Relaxed surfaces of BSe3W (P-3m1)

Miller indices refer to the conventional cell with roughly a = 3.3 Å, c = 19.7 Å. A slab's termination, or an adsorbate's site, needn't be the most stable one. Unless it was free, the lattice is the bulk crystal's, which may come from another functional.

A (0001) slab (2 B, 6 Se and 2 W atoms), relaxed in r2SCAN+rVV10:
10
Lattice="3.2836 0 0 -1.6418 2.8437 0 0 0 31.6958" pbc="T T F"
Se 0 1.896 7.388
W 1.642 0.948 9.058
Se 0 1.896 10.729
Se 1.642 0.948 14.099
B 0 0 15.009
B 0 0 16.687
Se 0 1.896 17.597
Se 1.642 0.948 20.967
W 0 1.896 22.638
Se 1.642 0.948 24.308
